Relaxed structures: Pnma NdBO3(011) on R-3m MgB9N(0001)

1 cell of NdBO3(011) on 2 of MgB9N(0001), with [100] along [1-210]; the film is strained by −0.4% and −3.9% in the plane and +1.6% along its normal. The learned potential PET-MAD placed the film on the substrate, for up to three pairs of terminations. DFT then relaxed up to 6 Å on each side of the interface, with the rest of the substrate held and the rest of the film rigid, and the same atoms of each slab alone.

The interface (128 B, 12 Mg, 12 N, 20 Nd and 60 O atoms), relaxed in r2SCAN+rVV10:
232
Lattice="5.4759 0 0 0 9.4845 0 0 0 56" pbc="T T F"
Mg 5.45 0.011 7.479
Mg 2.712 4.754 7.479
B 2.739 0.655 7.589
B 1.937 2.05 7.588
B 3.545 2.05 7.576
B 0.001 5.397 7.589
B 0.807 6.793 7.576
B 4.675 6.793 7.588
B 0.871 2.66 8.729
B 4.604 2.657 8.727
B 0 4.17 8.727
B 1.866 7.399 8.727
B 3.608 7.402 8.729
B 2.738 8.912 8.727
N 0.001 0 9.544
N 2.739 4.742 9.544
B 0.001 1.488 9.815
B 1.45 3.998 9.816
B 4.028 3.998 9.814
B 2.739 6.231 9.815
B 1.29 8.74 9.814
B 4.188 8.74 9.816
B 2.738 0.099 10.428
B 1.456 2.321 10.427
B 4.023 2.322 10.427
B 0 4.841 10.428
B 1.285 7.064 10.427
B 4.194 7.063 10.427
N 2.739 1.581 10.775
N 0.001 6.323 10.775
B 0.001 2.143 11.478
B 0.884 3.672 11.478
B 4.594 3.671 11.477
B 2.739 6.886 11.478
B 1.856 8.414 11.477
B 3.622 8.414 11.478
B 0 1.006 12.726
B 1.867 4.239 12.726
B 3.609 4.239 12.726
B 2.738 5.748 12.726
B 0.871 8.981 12.726
B 4.604 8.981 12.726
Mg 2.738 1.581 12.868
Mg 0 6.323 12.868
Mg 0 3.162 14.029
Mg 2.738 7.904 14.029
B 0.871 0.503 14.171
B 4.604 0.503 14.171
B 2.738 3.736 14.171
B 1.867 5.245 14.171
B 3.609 5.245 14.171
B 0 8.478 14.171
B 1.853 1.07 15.425
B 3.623 1.07 15.425
B 2.738 2.603 15.425
B 0.885 5.812 15.425
B 4.591 5.812 15.425
B 0 7.345 15.425
N 0 3.162 16.114
N 2.738 7.904 16.114
B 1.283 2.421 16.454
B 4.193 2.421 16.454
B 0 4.643 16.454
B 1.455 7.163 16.454
B 4.021 7.163 16.454
B 2.738 9.385 16.454
B 1.283 0.741 17.097
B 4.193 0.741 17.097
B 2.738 3.26 17.097
B 1.455 5.483 17.097
B 4.021 5.483 17.097
B 0 8.003 17.097
N 0 0 17.437
N 2.738 4.742 17.437
B 2.738 0.559 18.126
B 1.853 2.092 18.126
B 3.623 2.092 18.126
B 0 5.301 18.126
B 0.885 6.834 18.126
B 4.591 6.834 18.126
B 0.871 2.658 19.381
B 4.604 2.658 19.381
B 0 4.168 19.381
B 1.867 7.401 19.381
B 3.609 7.401 19.381
B 2.738 8.91 19.381
Mg 0 0 19.523
Mg 2.738 4.742 19.523
Mg 2.738 1.581 20.684
Mg 0 6.323 20.684
B 0 2.155 20.825
B 0.871 3.665 20.825
B 4.604 3.665 20.825
B 2.738 6.898 20.825
B 1.867 8.407 20.825
B 3.609 8.407 20.825
B 0.009 1.026 22.083
B 1.843 4.234 22.082
B 3.616 4.23 22.083
B 2.73 5.767 22.081
B 0.895 8.978 22.079
B 4.598 8.973 22.082
N 2.753 1.58 22.776
N 5.463 6.32 22.77
B 1.467 0.844 23.104
B 4.039 0.844 23.113
B 2.73 3.059 23.111
B 1.273 5.588 23.1
B 4.176 5.587 23.108
B 0.01 7.801 23.102
B 4.188 3.902 23.746
B 1.479 8.625 23.749
B 4.028 8.644 23.744
B 0.01 1.686 23.761
B 1.26 3.885 23.755
B 2.729 6.433 23.758
N 5.462 3.161 24.094
N 2.753 7.905 24.093
B 0.906 0.499 24.791
B 4.634 0.51 24.799
B 2.718 3.725 24.798
B 1.836 5.249 24.788
B 3.589 5.256 24.791
B 0.025 8.461 24.785
B 2.149 0.977 25.733
B 0.559 5.689 25.703
B 2.862 2.458 25.829
B 5.308 7.189 25.792
B 3.682 1.13 26.054
B 4.525 5.862 26.082
Mg 5.035 3.329 26.255
Mg 3.167 8.133 26.261
O 0.499 3.139 28.046
O 2.199 7.875 28.032
Nd 1.243 0.736 28.215
Nd 1.462 5.469 28.218
O 3.308 4.216 28.805
O 4.87 8.955 28.795
O 3.171 1.795 28.938
O 5.01 6.535 28.931
B 0.45 3.133 29.439
B 2.253 7.872 29.427
B 3.221 3.034 29.477
B 4.961 7.775 29.47
O 0.443 1.953 30.123
O 2.263 6.694 30.114
O 0.611 4.276 30.163
O 2.098 9.015 30.152
Nd 4.075 0.659 30.936
O 3.27 3.091 30.868
Nd 4.107 5.403 30.937
O 4.917 7.832 30.861
Nd 1.41 2.975 32.359
Nd 1.299 7.717 32.357
O 0.518 0.644 32.48
O 2.191 5.387 32.481
O 3.241 1.645 33.106
O 4.892 4.033 33.054
O 4.945 6.388 33.106
O 3.292 8.775 33.052
B 3.216 0.451 33.761
B 4.971 5.194 33.762
B 0.478 0.616 33.855
B 2.233 5.359 33.856
O 2.206 4.165 34.512
O 0.505 8.908 34.512
O 0.575 1.75 34.587
O 2.138 6.493 34.587
O 3.239 0.432 35.136
O 4.949 5.176 35.137
Nd 4.048 2.82 35.264
Nd 4.138 7.562 35.266
Nd 1.4 0.335 36.695
Nd 1.312 5.073 36.696
O 2.209 2.718 36.823
O 0.503 7.46 36.823
O 4.872 1.402 37.373
O 4.945 3.729 37.448
O 3.314 6.145 37.371
O 3.241 8.471 37.449
B 4.971 2.536 38.105
B 3.216 7.277 38.104
B 2.233 2.7 38.198
B 0.478 7.442 38.198
O 2.206 1.507 38.855
O 2.138 3.834 38.93
O 0.505 6.249 38.854
O 0.575 8.576 38.93
O 4.949 2.518 39.48
O 3.239 7.258 39.479
Nd 4.048 0.161 39.606
Nd 4.138 4.903 39.609
Nd 1.312 2.415 41.038
Nd 1.4 7.161 41.038
O 2.209 0.059 41.166
O 0.503 4.802 41.166
O 3.314 3.486 41.713
O 4.872 8.228 41.715
O 4.945 1.071 41.791
O 3.241 5.812 41.792
B 3.216 4.619 42.447
B 4.971 9.362 42.447
B 2.233 0.042 42.541
B 0.478 4.784 42.54
O 0.505 3.591 43.197
O 2.206 8.333 43.197
O 2.138 1.176 43.273
O 0.575 5.918 43.273
O 3.252 4.596 43.824
O 4.937 9.34 43.825
Nd 4.154 2.258 44.011
Nd 4.035 7 44.011
Nd 1.364 4.562 45.461
Nd 1.351 9.302 45.461
O 0.555 2.189 45.611
O 2.16 6.932 45.615
O 3.345 0.95 46.241
O 4.844 5.691 46.242
O 3.287 3.3 46.282
O 4.902 8.043 46.281
B 3.277 2.111 46.978
B 0.521 2.176 47.019
B 2.192 6.919 47.024
B 4.908 6.854 46.978
O 0.55 0.952 47.613
O 0.528 3.388 47.637
O 2.165 5.693 47.616
O 2.185 8.132 47.641
Nd 4.059 4.496 48.238
Nd 4.136 9.239 48.237
O 3.392 2.101 48.338
O 4.794 6.844 48.338

The slab of R-3m MgB9N(0001) alone (108 B, 12 Mg and 12 N atoms), relaxed in r2SCAN+rVV10:
132
Lattice="5.4759 0 0 0 9.4845 0 0 0 32" pbc="T T F"
Mg 5.45 0.011 6.716
Mg 2.712 4.754 6.716
B 2.739 0.655 6.825
B 1.937 2.05 6.824
B 3.545 2.05 6.812
B 0.001 5.397 6.825
B 0.807 6.793 6.812
B 4.675 6.793 6.824
B 0.871 2.66 7.965
B 4.604 2.657 7.964
B 0 4.17 7.964
B 1.866 7.399 7.964
B 3.608 7.402 7.965
B 2.738 8.912 7.964
N 0.001 0 8.781
N 2.739 4.742 8.781
B 0.001 1.488 9.052
B 1.45 3.998 9.053
B 4.028 3.998 9.05
B 2.739 6.231 9.052
B 1.29 8.74 9.05
B 4.188 8.74 9.053
B 2.738 0.099 9.664
B 1.456 2.321 9.664
B 4.023 2.322 9.664
B 0 4.841 9.664
B 1.285 7.064 9.664
B 4.194 7.063 9.664
N 2.739 1.581 10.012
N 0.001 6.323 10.012
B 0.001 2.143 10.714
B 0.884 3.672 10.714
B 4.594 3.671 10.714
B 2.739 6.886 10.714
B 1.856 8.414 10.714
B 3.622 8.414 10.714
B 0 1.006 11.963
B 1.867 4.239 11.963
B 3.609 4.239 11.963
B 2.738 5.748 11.963
B 0.871 8.981 11.963
B 4.604 8.981 11.963
Mg 2.738 1.581 12.105
Mg 0 6.323 12.105
Mg 0 3.162 13.266
Mg 2.738 7.904 13.266
B 0.871 0.503 13.407
B 4.604 0.503 13.407
B 2.738 3.736 13.407
B 1.867 5.245 13.407
B 3.609 5.245 13.407
B 0 8.478 13.407
B 1.853 1.07 14.662
B 3.623 1.07 14.662
B 2.738 2.603 14.662
B 0.885 5.812 14.662
B 4.591 5.812 14.662
B 0 7.345 14.662
N 0 3.162 15.351
N 2.738 7.904 15.351
B 1.283 2.421 15.691
B 4.193 2.421 15.691
B 0 4.643 15.691
B 1.455 7.163 15.691
B 4.021 7.163 15.691
B 2.738 9.385 15.691
B 1.283 0.741 16.334
B 4.193 0.741 16.334
B 2.738 3.26 16.334
B 1.455 5.483 16.334
B 4.021 5.483 16.334
B 0 8.003 16.334
N 0 0 16.674
N 2.738 4.742 16.674
B 2.738 0.559 17.363
B 1.853 2.092 17.363
B 3.623 2.092 17.363
B 0 5.301 17.363
B 0.885 6.834 17.363
B 4.591 6.834 17.363
B 0.871 2.658 18.618
B 4.604 2.658 18.618
B 0 4.168 18.618
B 1.867 7.401 18.618
B 3.609 7.401 18.618
B 2.738 8.91 18.618
Mg 0 0 18.759
Mg 2.738 4.742 18.759
Mg 2.738 1.581 19.92
Mg 0 6.323 19.92
B 0 2.155 20.062
B 0.871 3.665 20.062
B 4.604 3.665 20.062
B 2.738 6.898 20.062
B 1.867 8.407 20.062
B 3.609 8.407 20.062
B 0.003 1.023 21.316
B 1.856 4.23 21.321
B 3.623 4.229 21.325
B 2.736 5.76 21.313
B 0.883 8.979 21.305
B 4.595 8.981 21.3
N 2.737 1.582 22.025
N 5.472 6.322 21.996
B 1.284 5.585 22.334
B 4.187 5.583 22.346
B 0 7.804 22.314
B 1.454 0.834 22.364
B 4.023 0.845 22.35
B 2.744 3.066 22.372
B 4.014 8.648 22.942
B 0.003 1.673 22.977
B 1.286 3.9 23
B 4.197 3.904 23.005
B 2.727 6.429 22.988
B 1.447 8.632 22.97
N 0.005 3.155 23.299
N 2.733 7.908 23.272
B 4.595 0.508 24.047
B 1.838 5.268 24.036
B 3.64 5.28 24.027
B 5.463 8.441 24.002
B 0.886 0.476 24.067
B 2.752 3.741 24.079
B 0.542 5.576 25.02
B 5.139 7.157 24.982
B 1.935 1.107 25.246
B 3.564 1.151 25.236
B 2.72 2.523 25.223
Mg 5.474 2.692 25.342
Mg 3.005 8.397 25.265
B 4.555 5.818 25.464

The strained slab of Pnma NdBO3(011) alone (20 B, 20 Nd and 60 O atoms), relaxed in r2SCAN+rVV10:
100
Lattice="5.4759 0 0 0 9.4845 0 0 0 33.6" pbc="T T F"
O 0.684 3.161 6.741
O 2.042 7.903 6.741
Nd 1.329 0.765 6.929
Nd 1.398 5.508 6.929
O 3.287 1.862 7.434
O 4.915 6.604 7.433
O 3.292 4.306 7.468
O 4.91 9.049 7.467
B 3.264 3.075 8.052
B 0.539 3.155 8.095
B 4.937 7.817 8.052
B 2.187 7.897 8.095
O 0.53 1.971 8.803
O 0.594 4.316 8.84
O 2.196 6.713 8.803
O 2.131 9.058 8.84
O 3.273 3.056 9.453
O 4.93 7.798 9.452
Nd 4.119 0.686 9.57
Nd 4.083 5.429 9.57
Nd 1.428 2.989 11.007
Nd 1.297 7.731 11.008
O 0.518 0.65 11.131
O 2.207 5.392 11.131
O 4.896 4.043 11.701
O 3.305 8.785 11.7
O 3.248 1.656 11.755
O 4.953 6.399 11.755
B 3.223 0.462 12.411
B 4.978 5.205 12.411
B 0.486 0.627 12.504
B 2.241 5.369 12.505
O 0.583 1.761 13.236
O 2.213 4.176 13.161
O 2.145 6.504 13.236
O 0.513 8.918 13.161
O 3.247 0.443 13.785
O 4.957 5.187 13.786
Nd 4.056 2.831 13.913
Nd 4.146 7.573 13.915
Nd 1.407 0.346 15.344
Nd 1.32 5.084 15.345
O 2.217 2.728 15.472
O 0.51 7.471 15.472
O 4.88 1.413 16.022
O 3.321 6.156 16.02
O 4.953 3.74 16.097
O 3.248 8.482 16.098
B 4.978 2.547 16.754
B 2.241 2.711 16.847
B 3.223 7.288 16.753
B 0.486 7.453 16.847
O 2.213 1.518 17.503
O 0.513 6.26 17.503
O 2.145 3.845 17.579
O 0.583 8.587 17.579
O 4.957 2.529 18.129
O 3.247 7.269 18.128
Nd 4.056 0.172 18.255
Nd 4.146 4.914 18.258
Nd 1.32 2.426 19.687
Nd 1.407 7.172 19.687
O 2.217 0.07 19.815
O 0.51 4.813 19.814
O 4.953 1.082 20.44
O 3.321 3.497 20.362
O 3.248 5.823 20.441
O 4.88 8.239 20.364
B 3.223 4.63 21.096
B 4.978 9.373 21.096
B 2.241 0.053 21.19
B 0.486 4.795 21.189
O 0.513 3.602 21.846
O 2.213 8.344 21.846
O 2.145 1.187 21.922
O 0.583 5.928 21.922
O 3.259 4.607 22.473
O 4.945 9.351 22.474
Nd 4.162 2.269 22.66
Nd 4.042 7.011 22.66
Nd 1.372 4.573 24.11
Nd 1.358 9.313 24.11
O 0.562 2.2 24.26
O 2.167 6.943 24.265
O 3.353 0.961 24.89
O 3.295 3.311 24.931
O 4.852 5.702 24.891
O 4.91 8.053 24.93
B 3.285 2.122 25.627
B 4.916 6.865 25.627
B 0.529 2.187 25.668
B 2.2 6.93 25.673
O 0.558 0.963 26.262
O 0.536 3.399 26.286
O 2.173 5.704 26.265
O 2.192 8.143 26.29
Nd 4.066 4.507 26.887
Nd 4.144 9.25 26.886
O 3.399 2.112 26.988
O 4.801 6.855 26.987
